BHfN2Cl (I-4m2)

This crystal was derived from BZrN2Cl (I-4m2; itself a randomly generated crystal) by replacing Zr by Hf.

How was it computed?
VASP relaxed the cell in PBEsol, with PBE PAW potentials (B, N, Cl, Hf_pv), a 520 eV cutoff, Gaussian smearing of 0.02 eV. That geometry also served for G0W0@PBE (VASP). A copy was also relaxed with the machine-learned potential PET-MAD-S 1.6.

Computing times, on virtual CPUs of a shared Intel Xeon server
Method | k-points | One run
PBEsol (VASP) | 7×7×7 | not given
r2SCAN (GPAW) | 7×7×7 | 3.8 min on 2 CPUs
HSEsol (VASP) | 4×4×4 | not given
G0W0@PBE (VASP) | 3×3×3 | not given
PET-MAD-S 1.6 | n/a | under 1 s on 1 CPU
One run is the wall time to compute the 5-atom cell from scratch, at fixed geometry with those k-points, plus any analysis of its bands, orbitals and charges, which differs between methods.

The G0W0@PBE k-mesh misses a band edge, which was reached by a step of 0.16 eV along the PBEsol bands.

Where are the atoms?
data_BHfN2Cl
_symmetry_space_group_name_H-M 'I-4m2'
_symmetry_Int_Tables_number 119
_cell_length_a 3.887
_cell_length_b 3.887
_cell_length_c 8.757
_cell_angle_alpha 90
_cell_angle_beta 90
_cell_angle_gamma 90
loop_
_atom_site_label
_atom_site_fract_x
_atom_site_fract_y
_atom_site_fract_z
B1 0 0 0.5
N1 0 0 0.3461
Cl1 0 0 0
Hf1 0.5 0 0.25

What is known of its stability?
At 0 K, PBEsol finds no imaginary vibration at the zone centre, though PET-MAD-S 1.6 finds almost no stiffness against one strain.

What does the calculation predict?
Property | Method and value
Band gap (eV) | PBEsol gives 2.87, G0W0@PBE gives 4.15
Formation energy (eV/atom) | PBEsol gives −1.255, PET-MAD-S 1.6 gives −1.385
Volume per atom (Å³) | PBEsol gives 13.23, PET-MAD-S 1.6 gives 13.56
Mean static permittivity | PBEsol gives 16.6
Bulk modulus (GPa) | PBEsol gives 152

In PBEsol the gap is indirect; the valence edge is mainly N p and Cl p; the conduction edge is mainly Hf d.